Relaxed point defects in MgScReN4 (Pnma)

Each is one defect in a periodic cell, named by the atoms that it adds and removes. Nearby atoms may have rearranged, and its site needn't be the most stable one. Unless it was free, the lattice is the bulk crystal's, which may come from another functional.

Ga in place of one Mg atom (GaMg15N64Re16Sc16, charge +1), loosely relaxed in HSE06:
112
Lattice="0 -6.3508 -10.2272 0 6.3508 -10.2272 10.9556 -6.3508 0" pbc="T T T"
Sc 8.439 -4.746 -17.858
Mg 5.482 -3.175 -17.892
Sc 2.515 -1.616 -17.908
N 6.469 -4.764 -16.77
N 0.64 -1.574 -16.773
N 9.144 -6.521 -16.745
N 9.104 -2.988 -16.736
N 3.631 -2.993 -16.474
N 6.115 -1.589 -16.456
N 3.637 -0.188 -16.491
N 1.012 1.587 -16.462
Re 4.474 -1.587 -15.701
Sc 2.989 -4.769 -15.34
Mg 10.954 -3.186 -15.338
Sc 7.955 -1.593 -15.323
Mg 0.004 -0.004 -15.325
Re 6.482 -4.766 -14.965
N 9.967 -7.958 -14.224
N 7.324 -6.171 -14.192
N 4.839 -4.77 -14.211
N 7.318 -3.365 -14.182
N 10.318 -4.776 -13.904
N 1.829 -3.407 -13.866
N 4.482 -1.587 -13.898
N 1.842 0.177 -13.937
N 1.831 2.989 -13.925
Re 1.003 1.576 -13.151
Re 0.981 -4.812 -13.122
Mg 5.483 -6.355 -12.78
Sc 8.473 -4.783 -12.768
Mg 5.482 -3.177 -12.782
Sc 2.487 -1.588 -12.793
Mg 5.48 0.002 -12.784
Re 9.954 -7.956 -12.416
Re 9.929 -1.595 -12.42
N 6.479 -4.767 -11.659
N 0.639 -1.623 -11.66
N 9.013 -0.238 -11.735
N 6.472 1.592 -11.662
N 9.109 -9.351 -11.63
N 9.126 -6.549 -11.636
N 9.132 -3.006 -11.628
N 0.658 4.808 -11.608
N 3.632 -6.535 -11.369
N 3.629 -2.998 -11.373
N 3.632 -0.192 -11.373
N 3.638 3.362 -11.375
N 6.116 -7.935 -11.343
N 0.903 -4.902 -11.273
N 6.114 -1.589 -11.344
N 0.994 1.574 -11.349
Re 4.475 -7.938 -10.59
Re 4.47 -1.591 -10.592
Mg 10.924 -9.564 -10.229
Sc 7.966 -7.939 -10.207
Ga 0.382 -6.547 -10.201
Sc 3.042 -4.751 -10.232
Mg 10.943 -3.208 -10.239
Sc 7.954 -1.565 -10.223
Mg 0.012 -0.022 -10.221
Sc 2.995 1.585 -10.244
Re 6.5 -4.755 -9.859
Re 6.485 1.591 -9.858
N 10.081 -1.441 -9.178
N 7.317 -9.708 -9.07
N 9.962 -7.951 -9.102
N 7.334 -6.158 -9.079
N 4.854 -4.757 -9.098
N 7.346 -3.351 -9.091
N 7.327 0.191 -9.073
N 4.842 1.587 -9.107
N 1.825 -6.222 -8.867
N 4.487 -7.941 -8.785
N 10.321 -4.75 -8.794
N 1.859 -3.379 -8.807
N 4.481 -1.586 -8.791
N 1.836 0.184 -8.814
N 1.847 2.987 -8.818
N 10.325 -11.069 -8.723
Re 1.006 -4.762 -8.028
Re 1.007 1.59 -8.035
Mg 5.485 -6.35 -7.667
Sc 8.477 -4.772 -7.658
Mg 5.484 -3.17 -7.667
Sc 2.487 -1.584 -7.677
Mg 5.47 0.004 -7.668
Re 9.948 -7.945 -7.298
Re 9.982 -1.543 -7.328
N 6.483 -4.758 -6.558
N 9.132 -2.95 -6.591
N 9.12 -6.536 -6.517
N 0.636 -1.598 -6.546
N 3.639 -2.986 -6.259
N 3.632 -0.183 -6.256
N 6.117 -1.582 -6.232
N 0.992 1.594 -6.227
Re 4.474 -1.585 -5.478
Mg 10.947 -6.357 -5.125
Sc 3.007 -4.762 -5.121
Sc 7.97 -1.583 -5.111
Mg -0.001 3.168 -5.112
Re 6.484 -4.759 -4.754
N 9.967 -7.962 -3.986
N 7.316 -6.16 -3.976
N 4.844 -4.758 -3.994
N 7.332 -3.358 -3.974
N 10.318 -4.784 -3.676
N 4.48 -1.586 -3.672
N 1.814 0.165 -3.699
Sc 8.446 -4.739 -2.551
Mg 5.482 -3.173 -2.556
Sc 2.505 -1.617 -2.575

Ga in place of one Mg atom (GaMg15N64Re16Sc16, atomic moments summing to 0.9 μB), loosely relaxed in HSE06:
112
Lattice="0 -6.3508 -10.2272 0 6.3508 -10.2272 10.9556 -6.3508 0" pbc="T T T"
Ga 0.139 -0.053 -20.406
Sc 8.486 -4.775 -17.897
Mg 5.487 -3.178 -17.894
Sc 2.493 -1.584 -17.924
N 6.486 -4.768 -16.775
N 9.122 -3.006 -16.753
N 0.647 -1.589 -16.77
N 9.126 -6.536 -16.745
N 3.639 -2.994 -16.492
N 6.119 -1.589 -16.458
N 3.638 -0.184 -16.498
N 0.992 1.569 -16.439
Re 4.472 -1.589 -15.714
Sc 2.992 -4.763 -15.35
Mg 10.953 -6.357 -15.331
Sc 7.973 -1.588 -15.324
Mg 0.003 3.168 -15.335
Re 6.496 -4.767 -14.97
N 9.965 -7.947 -14.212
N 7.327 -6.173 -14.188
N 4.848 -4.768 -14.223
N 7.326 -3.361 -14.189
N 10.32 -4.769 -13.895
N 1.841 -3.374 -13.924
N 4.485 -1.591 -13.909
N 1.85 0.18 -13.924
Re 0.999 -4.783 -13.149
Re 1.01 1.582 -13.146
Mg 5.482 -6.353 -12.785
Sc 8.473 -4.775 -12.764
Mg 5.483 -3.179 -12.787
Sc 2.488 -1.602 -12.8
Mg 5.477 -0.004 -12.784
Re 9.951 -7.948 -12.409
Re 9.933 -1.603 -12.417
N 6.476 -4.766 -11.657
N 0.641 -1.612 -11.661
N 9.079 -0.208 -11.65
N 6.467 1.584 -11.658
N 9.11 -9.351 -11.631
N 9.124 -6.54 -11.627
N 9.126 -3.01 -11.621
N 0.633 4.817 -11.597
N 3.642 -6.533 -11.375
N 3.636 -3.001 -11.38
N 3.639 -0.188 -11.374
N 3.638 3.358 -11.373
N 6.12 -7.94 -11.347
N 0.956 -4.829 -11.325
N 6.117 -1.594 -11.345
N 0.997 1.581 -11.342
Re 4.476 -7.939 -10.597
Re 4.471 -1.594 -10.598
Mg 10.929 -9.561 -10.23
Sc 7.969 -7.939 -10.209
Sc 3.007 -4.763 -10.235
Sc 7.968 -1.578 -10.215
Mg 0.009 -0.013 -10.222
Sc 2.995 1.583 -10.24
Mg 0.005 3.17 -10.227
Re 6.496 -4.76 -9.853
Re 6.486 1.585 -9.854
N 7.324 -9.713 -9.077
N 9.966 -7.949 -9.105
N 7.326 -6.168 -9.075
N 4.849 -4.76 -9.103
N 7.335 -3.355 -9.076
N 10.018 -1.534 -9.126
N 7.32 0.18 -9.073
N 4.843 1.586 -9.102
N 1.814 -6.186 -8.867
N 10.342 -11.157 -8.833
N 4.493 -7.938 -8.792
N 10.322 -4.755 -8.788
N 1.86 -3.35 -8.828
N 4.489 -1.59 -8.794
N 1.841 0.179 -8.821
N 1.852 2.989 -8.816
Re 1.031 -4.733 -8.016
Re 1.012 1.586 -8.04
Mg 5.486 -6.351 -7.669
Mg 5.482 -3.175 -7.665
Sc 2.492 -1.586 -7.683
Mg 5.481 -0.002 -7.664
Sc 8.476 -4.761 -7.648
Re 9.953 -7.948 -7.301
Re 9.965 -1.583 -7.3
N 0.643 -1.599 -6.551
N 9.117 -6.543 -6.523
N 6.476 -4.764 -6.546
N 9.123 -2.991 -6.524
N 3.637 -2.996 -6.257
N 3.638 -0.184 -6.263
N 6.116 -1.59 -6.227
N 0.997 1.582 -6.236
Re 4.469 -1.59 -5.479
Sc 2.987 -4.772 -5.125
Sc 7.972 -1.594 -5.101
Mg 0.005 -0.008 -5.116
Mg 0.004 3.169 -5.11
Re 6.486 -4.764 -4.741
N 9.971 -7.94 -3.994
N 7.319 -6.171 -3.963
N 4.84 -4.766 -3.994
N 7.32 -3.36 -3.96
N 10.316 -4.773 -3.677
N 1.835 -3.353 -3.689
N 4.478 -1.588 -3.674
N 1.837 0.172 -3.708
Mg 5.477 -3.177 -2.556
Sc 2.483 -1.589 -2.556
Sc 8.464 -4.767 -2.537

Ga in place of one Mg atom (GaMg15N64Re16Sc16, charge -1), loosely relaxed in HSE06:
112
Lattice="0 -6.3508 -10.2272 0 6.3508 -10.2272 10.9556 -6.3508 0" pbc="T T T"
Sc 8.511 -4.775 -17.918
Mg 5.482 -3.171 -17.903
Sc 2.469 -1.535 -17.945
N 6.483 -4.76 -16.784
N 0.647 -1.588 -16.779
N 9.107 -6.532 -16.749
N 3.644 -2.986 -16.512
N 6.119 -1.581 -16.469
N 3.636 -0.174 -16.509
N 0.994 1.575 -16.422
Re 4.47 -1.583 -15.729
Sc 2.993 -4.748 -15.37
Mg 10.952 -6.347 -15.345
Mg 0.008 -3.17 -15.346
Sc 7.987 -1.577 -15.331
Re 6.493 -4.76 -14.981
N 9.965 -7.929 -14.214
N 7.318 -6.168 -14.195
N 4.845 -4.756 -14.234
N 7.324 -3.354 -14.202
N 1.848 -3.338 -13.989
N 10.319 -4.756 -13.896
N 4.488 -1.585 -13.923
N 1.852 0.188 -13.92
Re 1.015 -4.747 -13.179
Re 1.013 1.592 -13.15
Mg 5.468 -6.344 -12.796
Sc 8.467 -4.776 -12.772
Mg 5.484 -3.172 -12.795
Sc 2.486 -1.613 -12.813
Mg 5.474 0 -12.792
Re 9.917 -1.665 -12.459
Re 9.949 -7.943 -12.413
N 6.463 -4.762 -11.664
N 0.64 -1.589 -11.669
N 6.473 1.584 -11.663
N 9.115 -9.352 -11.641
N 9.111 -6.538 -11.632
N 9.099 -3.041 -11.617
N 9.157 -0.217 -11.6
N 0.606 4.78 -11.62
N 6.119 -7.935 -11.358
N 3.639 -6.528 -11.384
N 1.01 -4.731 -11.382
N 3.644 -2.989 -11.393
N 6.121 -1.585 -11.357
N 3.648 -0.177 -11.383
N 3.637 3.363 -11.38
N 1.002 1.586 -11.345
Re 4.474 -7.932 -10.607
Re 4.477 -1.585 -10.607
Mg 10.939 -9.542 -10.235
Sc 7.968 -7.931 -10.217
Ga 0.003 -6.347 -10.235
Sc 2.977 -4.76 -10.241
Sc 7.984 -1.583 -10.225
Mg 0.004 0.003 -10.233
Sc 2.995 1.589 -10.25
Mg 0.012 3.194 -10.235
Re 6.485 -4.758 -9.858
Re 6.489 1.589 -9.858
N 7.324 -9.705 -9.087
N 9.96 -7.93 -9.121
N 7.315 -6.166 -9.081
N 4.841 -4.757 -9.108
N 7.319 -3.354 -9.075
N 9.953 -1.612 -9.084
N 7.324 0.185 -9.081
N 4.844 1.591 -9.108
N 1.805 -6.128 -8.866
N 10.356 -11.121 -8.847
N 4.491 -7.927 -8.803
N 10.322 -4.754 -8.798
N 1.868 -3.305 -8.845
N 4.5 -1.582 -8.802
N 1.85 0.195 -8.835
N 1.849 3.006 -8.824
Re 1.012 1.598 -8.052
Re 1.046 -4.681 -8.006
Mg 5.486 -6.343 -7.674
Sc 8.476 -4.736 -7.653
Mg 5.479 -3.172 -7.67
Sc 2.495 -1.566 -7.695
Mg 5.493 0 -7.67
Re 9.95 -7.938 -7.317
Re 9.946 -1.597 -7.286
N 0.643 -1.591 -6.571
N 9.118 -9.348 -6.546
N 9.113 -6.533 -6.544
N 6.474 -4.76 -6.542
N 9.114 -3.008 -6.481
N 3.639 -2.991 -6.262
N 3.645 -0.178 -6.272
N 0.998 1.583 -6.252
N 6.118 -1.589 -6.232
Re 4.471 -1.585 -5.484
Sc 2.975 -4.768 -5.134
Mg 0.003 -3.173 -5.119
Sc 7.971 -1.596 -5.098
Mg 0.008 0.003 -5.123
Re 6.492 -4.762 -4.736
N 9.969 -7.921 -4.044
N 7.327 -6.171 -3.957
N 4.844 -4.764 -3.995
N 7.319 -3.358 -3.955
N 10.315 -4.76 -3.685
N 1.844 -3.348 -3.693
N 4.481 -1.584 -3.681
N 1.856 0.188 -3.715
Mg 5.481 -3.172 -2.563
Sc 8.491 -4.809 -2.52
Sc 2.452 -1.571 -2.549
